Relaxed structures: Ni3Al with Pd on 2 of 15 Ni sites and Pb on 2 of 5 Al sites

The cell and atoms relaxed within their starting symmetry. The learned potential PET-MAD chose the sites of any additives.

The crystal (Al3Ni13Pb2Pd2), relaxed in r2SCAN:
20
Lattice="5.2137 0.0207 0.0143 0.0253 6.3463 0.0062 -2.5944 -2.1188 7.5301" pbc="T T T"
Ni 1.316 4.325 0.546
Pd 3.942 4.39 0.633
Ni -0.01 2.065 1.39
Pb 2.607 2.194 1.51
Pd 1.304 -0.031 2.27
Ni 3.918 0.04 2.351
Pb 0.031 4.112 3.086
Ni 2.656 4.245 3.203
Ni -1.293 1.99 3.896
Ni 1.34 2.016 3.947
Ni -0.003 0.013 4.625
Al 2.635 -0.039 4.566
Ni -1.313 4.221 5.376
Ni 1.376 4.224 5.387
Al 0.015 2.13 5.995
Ni 2.668 2.127 5.979
Ni -1.323 0.033 6.687
Ni 1.365 0.021 6.671
Ni -0.022 -2.05 7.413
Al 2.62 -2.01 7.499
